Relaxed structures: amorphous Si76Ge17Zn7 oxide

A learned potential made each cell by melting and quenching, and DFT then relaxed it at 0 K.

A cell of the glass, with its volume free (Ge6O66Si26Zn2), relaxed in r2SCAN+rVV10:
100
Lattice="11.2193 0 0 0 11.2193 0 0 0 11.2193" pbc="T T T"
Si 10.45 1.13 0.101
O 10.052 2.685 0.207
O 4.929 3.335 0.522
O 2.315 6.462 0.589
Si 2.243 8.081 0.596
Ge 1.212 5.143 0.719
O 2.16 3.689 0.82
O 8.851 4.669 1.165
O 9.005 8.16 1.154
O 5.205 9.918 1.16
O 10.775 0.786 1.66
Ge 3.659 3.483 1.693
O 0.121 5.214 2.082
O 2.624 8.504 2.11
O 7.559 10.098 2.201
Si 9.884 4.609 2.423
Si 8.323 8.706 2.508
Si 5.984 10.468 2.451
O 4.226 4.877 2.604
O 5.793 0.839 2.743
O 3.255 2.216 2.857
O 10.029 3.082 3.026
Si 10.723 1.586 3.087
O 7.41 7.478 3.061
O 9.212 5.554 3.557
Si 2.073 8.109 3.599
O 0.575 8.617 3.608
O 0.938 1.702 3.785
O 9.311 9.087 3.767
O 5.648 9.65 3.831
O 2.124 6.495 3.928
O 6.708 5.07 4.001
Si 7.81 6.253 4.03
O 9.83 0.733 4.126
Ge 5.033 4.638 4.136
Si 5.976 1.613 4.2
Si 2.344 2.36 4.233
O 7.517 1.99 4.304
O 5.095 2.942 4.513
O 2.106 3.933 4.556
O 2.988 8.795 4.788
Ge 9.219 10.518 4.802
Zn 8.375 3.294 5.124
Si 2.458 5.428 5.102
Zn 10.796 8.155 5.064
O 5.454 0.521 5.301
Si 6.062 10.235 5.301
O 4.096 5.452 5.358
O 7.998 6.746 5.548
O 7.655 10.504 5.452
O 2.861 1.615 5.592
O 9.116 4.433 6.246
O 10.263 10.027 6.154
Si 2.509 8.932 6.34
O 1.665 5.719 6.472
O 10.282 6.961 6.468
O 1.091 8.16 6.481
O 5.687 9.258 6.497
Si 8.938 5.961 6.679
O 2.452 10.508 6.7
Si 3.014 0.779 6.986
Si 0.577 6.655 7.297
O 3.427 8.172 7.442
O 4.493 0.682 7.689
Si 10.313 10.527 7.73
O 10.843 0.831 7.77
Ge 5.066 8.432 7.899
O 10.877 5.391 7.976
O 8.147 6.122 8.077
O 2.124 1.434 8.179
O 5.736 6.899 8.277
O 8.794 10.488 8.273
O 0.06 9.687 8.714
Si 0.653 1.558 8.807
O 0.973 7.279 8.786
O 0.25 3.09 8.91
Si 5.209 0.97 9.119
Si 6.924 6.204 9.132
O 6.765 0.489 9.313
O 5.293 2.568 9.298
Si 10.765 4.483 9.263
O 5.416 9.409 9.294
O 9.192 4.305 9.687
Si 0.168 8.355 9.66
Si 8.094 10.88 9.683
O 6.228 4.893 9.779
O 9.85 7.909 9.913
O 4.3 0.344 10.34
O 0.497 0.927 10.319
Si 5.924 3.47 10.476
O 0.242 5.184 10.532
O 7.462 6.993 10.45
O 7.781 9.528 10.5
O 9.162 0.419 10.648
Si 8.538 8.134 10.812
O 3.336 8.698 10.797
Ge 4.575 9.888 10.761
O 7.371 2.931 11.015
Si 8.802 3.657 11.114
O 0.837 8.578 11.129

A cell of the glass, with its volume free (Ge6O67Si26Zn3), relaxed in r2SCAN+rVV10:
102
Lattice="11.5029 0 0 0 11.5029 0 0 0 11.5029" pbc="T T T"
Ge 4.23 9.552 0.091
O 5.949 9.445 0.511
Si 1.848 3.346 0.735
O 0.706 4.462 0.809
O 5.092 6.14 0.865
O 10.123 8.42 0.978
O 7.571 1.208 1.259
O 11.071 11.336 1.274
O 1.469 1.953 1.489
O 3.23 9.488 1.542
O 3.042 3.978 1.677
O 5.393 2.695 1.805
Zn 1.17 5.639 2.151
O 2.843 6.826 2.245
Ge 0.293 1.007 2.311
Si 4.498 6.349 2.32
Si 6.573 1.733 2.386
Si 10.818 8.289 2.39
O 0.899 8.59 2.359
Si 2.485 8.481 2.547
Si 4.262 3.51 2.613
O 10.818 6.65 2.714
O 10.462 1.961 2.985
O 5.235 7.623 2.995
O 5.94 0.446 3.157
O 4.714 4.992 3.181
O 7.404 2.674 3.417
O 10.055 9.166 3.48
O 1.044 0.071 3.586
O 9.143 4.708 3.624
O 3.77 2.546 3.788
Si 10.379 5.673 3.967
O 7.616 10.108 4.018
O 0.35 4.906 4.148
O 2.928 8.651 4.096
Si 8.073 3.734 4.409
Si 6.321 11.008 4.425
Ge 4.622 8.332 4.494
Ge 10.028 1.577 4.636
Si 9.12 9.932 4.562
O 5.185 9.919 4.842
O 9.644 11.417 4.889
O 6.93 4.614 5.128
Si 1.154 0.388 5.174
O 9.979 6.621 5.185
Si 3.356 2.404 5.339
O 9.031 2.795 5.382
O 0.085 1.625 5.474
O 2.579 1.003 5.562
O 2.357 3.67 5.59
O 4.838 6.966 5.579
O 6.56 0.493 5.67
Si 1.116 4.707 5.65
O 1.71 6.193 5.924
O 9.158 9.015 5.888
Ge 6.205 5.931 6.034
O 0.848 10.558 6.002
O 7.48 7.089 6.134
O 4.679 2.324 6.217
Si 9.041 7.442 6.232
O 11.486 4.317 6.691
Si 5.849 1.359 6.874
O 2.146 8.548 7.072
Si 1.977 6.962 7.331
Zn 11.297 2.671 7.358
Si 1.079 9.736 7.377
O 6.905 2.338 7.548
O 5.64 5.206 7.503
O 9.58 7.04 7.687
O 11.2 9.033 7.843
O 5.166 0.267 7.875
O 3.318 6.408 7.987
O 11.302 1.089 8.171
O 0.714 6.7 8.326
Si 4.306 5.239 8.434
O 3.575 3.815 8.472
Si 10.87 7.583 8.494
O 1.591 10.672 8.574
O 2.361 1.605 8.724
Si 1.09 0.653 9.014
Zn 6.66 2.841 9.286
O 6.015 9.804 9.426
Si 3.36 2.584 9.522
Ge 5.405 0.036 9.612
O 4.807 1.936 9.862
O 4.75 5.518 9.952
O 10.431 7.631 10.039
O 6.991 0.528 10.277
O 6.473 7.406 10.445
O 10.671 10.15 10.534
O 0.657 0.735 10.579
Si 6.741 9.012 10.621
O 4.007 11.031 10.691
O 7.714 3.017 10.781
O 2.53 3.101 10.809
O 8.319 9.176 10.762
Si 5.05 6.786 10.882
O 3.897 7.957 10.853
Si 9.862 8.83 10.949
O 9.495 1.018 11.004
Si 10.798 0.109 11.191
Si 7.942 1.489 11.195

A cell of the glass, with its volume free (Ge6O66Si26Zn2), relaxed in r2SCAN+rVV10:
100
Lattice="11.2548 0 0 0 11.2548 0 0 0 11.2548" pbc="T T T"
Si 1.62 7.716 0.038
Si 0.599 1.267 0.054
O 4.679 6.748 0.16
O 9.58 4.98 0.451
O 0.076 7.517 0.454
O 8.464 2.717 0.694
Si 9.918 3.426 0.829
Si 8.002 1.204 1.028
O 6.854 5.721 0.964
O 6.43 1.14 1.333
Si 5.203 2.178 1.28
O 3.806 1.31 1.355
Si 3.744 6.326 1.434
O 2.482 7.318 1.365
O 0.866 0.805 1.55
O 3.391 4.748 1.644
Ge 8.459 5.726 1.587
O 9.106 7.321 1.922
Si 10.746 7.413 1.965
O 8.772 0.729 2.348
O 5.466 3.331 2.347
O 10.417 3.453 2.376
O 11.235 6.021 2.634
Zn 2.272 1.083 2.687
O 11.228 8.721 2.783
O 4.572 6.41 2.869
Ge 4.501 4.563 3.142
O 8.308 4.826 3.078
Si 11.112 4.564 3.315
O 1.333 3.96 3.551
O 2.727 9.472 3.651
Si 8.179 1.008 3.817
O 7.296 2.376 3.862
Ge 1.008 9.348 4.03
O 3.414 1.397 4.069
Si 7.406 3.98 4.147
O 6.06 4.94 4.248
O 5.411 8.708 4.174
O 7.45 10.859 4.239
Zn 5.85 6.926 4.327
O 0.455 10.961 4.426
O 3.669 4.128 4.623
O 9.478 1.271 4.723
Si 3.995 9.201 4.722
O 10.459 4.788 4.779
Si 2.102 4.342 4.92
O 1.88 5.908 5.235
Si 10.511 0.234 5.403
O 0.822 8.305 5.421
Si 3.789 0.881 5.512
O 8.117 4.015 5.605
Ge 7.929 9.878 5.608
O 4.214 10.569 5.552
O 3.442 7.993 5.7
O 7.693 8.099 5.685
O 9.659 10.165 5.869
Si 1.988 7.325 5.975
O 1.462 3.454 6.087
Si 9.526 4.641 6.083
O 4.972 1.746 6.279
O 2.535 1.028 6.529
O 11.129 1.198 6.521
O 9.123 6.079 6.734
O 7.038 10.684 6.846
Si 0.343 2.683 6.974
Si 7.841 7.045 6.963
O 10.321 3.686 7.133
O 6.44 6.175 7.051
O 1.815 7.116 7.563
Si 5.198 2.192 7.81
O 5.477 3.781 7.887
Si 2.308 1.17 8.111
Si 5.557 5.365 8.192
Si 7.287 0.002 8.328
O 1.147 2.293 8.327
O 4.05 5.957 8.289
O 8.044 7.882 8.304
O 6.396 1.344 8.498
O 8.88 0.281 8.625
O 2.077 10.89 8.588
O 3.796 1.776 8.679
Si 2.941 7.057 8.72
O 3.698 8.501 8.883
O 6.842 10.035 9.313
O 6.288 5.621 9.613
Si 7.806 8.765 9.636
Ge 2.993 9.889 9.685
Si 9.492 10.966 10.046
O 2.111 6.737 10.083
O 9.274 9.342 10.055
O 10.973 0.196 10.417
O 4.212 10.916 10.397
O 2.017 1.504 10.508
Ge 3.733 1.328 10.741
O 7.064 7.863 10.747
O 4.981 2.589 10.935
O 1.888 9.262 10.886
Si 6.213 6.505 10.961
O 8.405 0.227 11.113
O 11.023 2.683 11.191

A cell of the glass, with its volume free (Ge5O65Si26Zn3), relaxed in r2SCAN+rVV10:
99
Lattice="11.4302 0 0 0 11.4302 0 0 0 11.4302" pbc="T T T"
Si 9.341 11.028 0.049
O 2.133 3.507 0.183
O 5.965 6.302 0.243
Si 6.801 7.692 0.312
O 0.941 1.029 0.449
O 7.341 2.544 0.38
Ge 0.641 2.76 0.629
O 4.815 1.395 0.657
O 5.813 8.922 0.682
O 3.218 9.294 0.682
O 8.766 4.853 0.86
O 0.54 5.597 0.928
Si 9.585 8.11 0.879
O 9.774 9.715 0.871
O 9.17 0.817 1.099
O 8.06 7.722 1.319
Si 7.956 1.75 1.626
Si 4.538 9.265 1.617
Si 0.453 6.687 2.047
Si 5.222 0.805 2.102
O 10.496 7.507 2.077
O 6.83 0.782 2.263
O 0.275 3.075 2.298
O 4.698 10.722 2.295
Si 8.486 4.519 2.367
O 1.603 7.802 2.421
O 8.361 2.899 2.673
O 4.394 8.098 2.715
O 7.219 5.385 2.929
O 4.584 1.799 3.189
O 9.714 4.911 3.39
Ge 11.256 4.203 3.557
O 0.652 5.924 3.618
Ge 1.451 7.696 4.162
O 2.283 2.23 4.351
Si 7.047 5.882 4.449
Ge 4.449 7.944 4.443
Si 3.869 2.018 4.609
O 5.732 6.833 4.727
O 0.466 9.023 4.71
O 8.339 6.718 4.949
O 0.388 0.442 5.02
O 11.388 3.195 4.963
O 2.892 7.262 5.006
O 4.413 9.594 4.979
Si 0.982 1.954 5.274
O 6.866 4.516 5.299
O 4.5 3.282 5.37
O 4.016 0.677 5.489
Si 0.559 10.374 5.691
Si 3.681 10.63 5.992
O 8.512 9.03 6.142
O 2.098 10.334 6.193
Si 5.716 3.902 6.261
Si 8.574 7.405 6.402
O 1.431 2.117 6.823
O 10.842 10.193 6.812
O 5.121 5.216 7.037
O 8.587 0.133 7.07
Si 9.227 10.113 7.129
O 9.901 7.045 7.209
O 4.944 7.955 7.212
O 6.325 2.817 7.252
O 7.303 6.864 7.304
Zn 7.459 1.458 7.372
O 4.323 10.505 7.448
Si 5.75 6.586 7.614
Si 4.848 9.22 8.249
Si 0.983 2.529 8.312
O 10.851 2.954 8.278
O 8.975 9.445 8.633
O 6.293 9.731 8.779
O 1.87 3.743 8.96
Zn 9.785 7.006 9.056
O 1.12 1.213 9.242
O 5.563 6.526 9.203
O 8.526 2.725 9.425
O 3.753 8.763 9.371
Si 9.977 3.499 9.528
O 9.841 5.085 9.542
Si 7.661 9.525 9.59
O 6.214 1.511 9.772
O 3.814 2.4 9.886
O 6.367 4.188 10.071
Si 2.921 3.695 10.218
O 4.179 11.235 10.152
Si 7.125 2.791 10.255
O 7.497 8.083 10.31
O 1.426 10.3 10.321
O 3.883 4.976 10.448
Si 5.43 5.46 10.385
O 10.474 11.412 10.384
Si 0.631 0.276 10.46
Si 4.757 1.255 10.481
Ge 3.104 9.91 10.504
O 7.953 10.71 10.672
O 10.749 3.105 10.942
O 10.083 7.455 10.91
Zn 10.29 5.484 11.424

A cell of the glass, with its volume free (Ge6O66Si26Zn2), relaxed in r2SCAN+rVV10:
100
Lattice="11.7568 0 0 0 11.7568 0 0 0 11.7568" pbc="T T T"
O 8.768 9.94 0.771
Zn 2.584 11.424 0.945
Ge 7.67 11.284 0.975
O 7.786 6.922 1.081
O 11.061 0.936 1.183
O 8.436 1.064 1.17
Si 9.781 1.937 1.156
O 3.422 2.748 1.296
O 5.682 5.414 1.477
Si 6.985 6.074 2.204
O 0.978 10.768 2.221
O 3.583 0.116 2.447
O 9.713 2.928 2.422
O 1.411 6.576 2.415
O 6.654 10.989 2.365
Si 11.699 0.236 2.501
O 10.623 5.426 2.478
Ge 3.896 1.834 2.718
O 3.433 8.576 2.732
O 1.047 3.992 2.842
O 8.011 5.009 2.857
O 5.619 1.929 3.017
Si 0.387 5.452 3.043
Si 9.494 4.388 3.073
O 0.843 1.363 3.226
O 6.437 7.159 3.287
Si 2.494 7.341 3.351
O 10.431 11.626 3.441
Zn 2.356 10.57 3.527
Ge 6.455 0.489 3.592
Ge 4.9 7.829 3.702
Si 1.354 2.753 3.85
O 3.777 6.457 3.902
O 8.035 1.049 4.037
O 2.961 2.558 4.023
Si 9.418 0.412 4.586
O 9.802 4.107 4.636
O 0.289 5.784 4.629
O 1.726 7.907 4.676
O 5.271 8.986 4.905
O 5.584 11.604 4.935
O 0.511 3.032 5.199
O 3.081 10.57 5.17
O 9.053 10.842 5.427
O 10.122 1.578 5.452
Si 4.621 10.399 5.476
Si 10.678 3.092 5.56
Si 0.885 6.896 5.639
O 11.459 7.741 6.306
O 1.795 6.107 6.726
Si 8.905 10.45 6.973
O 10.542 3.631 7.061
O 4.831 10.346 7.073
O 9.268 8.902 7.202
Si 10.395 7.808 7.521
O 7.408 10.751 7.47
O 9.604 6.389 7.648
O 9.948 11.399 7.773
O 1.969 3.684 7.963
Si 1.685 5.284 8.124
Ge 10.364 4.929 8.196
Si 5.97 10.609 8.157
O 1.667 0.837 8.742
O 0.185 5.475 8.717
O 11.244 8.176 8.84
O 5.578 0.179 9.024
Ge 1.541 2.526 9.217
O 2.716 5.948 9.18
O 5.964 9.377 9.219
Si 9.866 0.019 9.336
O 9.258 1.508 9.524
O 9.441 4.2 9.468
O 11.637 2.805 9.671
O 1.242 9.942 9.671
Si 1.122 11.552 9.919
O 11.288 0.038 10.049
O 9.03 10.567 10.024
Si 10.071 2.819 10.059
O 3.792 8.204 10.063
Si 0.325 8.668 10.127
Si 2.839 6.958 10.432
Si 5.011 9.132 10.505
Si 5.335 0.119 10.623
O 2.522 3.023 10.571
O 8.418 8.083 10.642
O 6.286 6.197 10.806
O 1.353 7.56 10.755
O 4.397 10.568 11.01
Si 9.318 9.38 11.093
O 1.84 0.289 11.23
O 4.591 1.404 11.164
O 4.901 3.951 11.182
O 10.903 9.024 11.208
O 6.755 11.592 11.301
Si 7.162 7.436 11.438
Si 3.822 2.778 11.479
O 9.878 2.908 11.646
O 3.656 6.208 11.638
Si 5.117 5.451 11.699
O 5.984 8.559 11.683

A cell of the glass, with its volume free (Ge6O66Si26Zn2), relaxed in r2SCAN+rVV10:
100
Lattice="11.447 0 0 0 11.447 0 0 0 11.447" pbc="T T T"
O 6.584 0.693 0.05
O 3.309 5.555 0.095
O 8.255 4.071 0.246
O 6.132 5.785 0.312
Ge 1.616 5.977 0.317
Ge 4.64 6.664 0.321
O 3.821 1.094 0.643
O 5.557 3.006 0.64
O 0.253 9.622 0.562
Si 2.193 1.288 0.651
O 10.574 3.191 0.888
Ge 10.11 10.072 1.06
Si 9.073 3.401 1.464
O 4.529 7.73 1.724
O 8.419 1.961 1.835
O 10.268 0.142 1.923
O 1.459 6.208 2.026
O 1.814 1.17 2.225
O 9.509 8.926 2.271
O 7.759 10.894 2.399
O 6.938 8.324 2.522
Si 8.877 0.645 2.605
O 1.822 3.681 2.604
O 8.881 4.249 2.836
Si 8.086 9.362 2.937
Si 5.39 8.241 3.003
Si 2.104 5.18 3.099
O 3.722 5.361 3.221
Si 2.171 2.28 3.374
O 6.456 5.112 3.501
O 4.968 9.679 3.622
O 3.691 2.318 3.84
Si 7.76 4.231 4.035
Si 5.044 5.631 4.112
O 9.021 0.759 4.233
Zn 5.423 2.284 4.253
O 5.194 7.234 4.251
O 7.138 2.813 4.445
O 1.265 5.44 4.445
O 1.127 2.165 4.638
O 8.096 9.565 4.561
O 6.184 0.283 4.766
Si 4.956 10.634 4.924
O 3.506 11.313 4.986
Ge 7.883 11.224 5.137
O 8.538 4.853 5.33
O 0.92 10.797 5.377
O 4.784 4.928 5.533
Zn 11.317 9.468 5.803
Si 1.38 5.346 6.04
Si 2.292 11.221 6.08
O 10.356 8.084 6.225
Si 1.205 2.391 6.251
O 2.514 6.435 6.396
O 5.291 10.04 6.404
O 1.835 3.866 6.524
O 2.161 1.211 6.827
O 11.439 5.702 6.768
O 8.357 11.082 6.788
Si 8.381 4.891 6.949
O 11.232 2.315 7.032
Si 5.223 4.659 7.053
O 6.79 4.953 7.23
O 2.769 10.093 7.153
O 4.885 3.1 7.347
Si 10.477 6.909 7.295
O 4.323 7.962 7.45
O 9.027 6.249 7.542
Si 4.243 9.551 7.547
O 9.104 3.654 7.722
Si 3.351 6.734 7.74
O 6.92 1.515 7.804
O 4.315 5.497 8.1
Si 8.06 0.435 8.17
Si 10.198 2.576 8.255
O 9.413 1.193 8.62
Ge 5.794 2.48 8.687
O 11.082 7.451 8.715
O 2.256 7.062 8.857
O 4.547 10.009 9.062
O 7.484 10.903 9.311
Si 0.988 7.831 9.482
O 10.954 2.965 9.642
O 6.539 3.803 9.579
O 1.169 9.453 9.554
O 4.806 1.629 9.822
O 4.617 7.707 10.374
Si 4.539 9.319 10.534
O 0.536 4.921 10.935
Si 7.226 10.743 10.912
Si 1.538 10.025 11.042
O 1.529 0.176 11.138
Si 0.159 3.358 11.078
O 1.082 7.46 11.056
O 5.968 9.736 11.216
Ge 6.58 4.178 11.284
O 3.127 9.634 11.325
Si 5.2 1.565 11.41
O 1.567 2.623 11.417
O 8.714 10.262 11.406
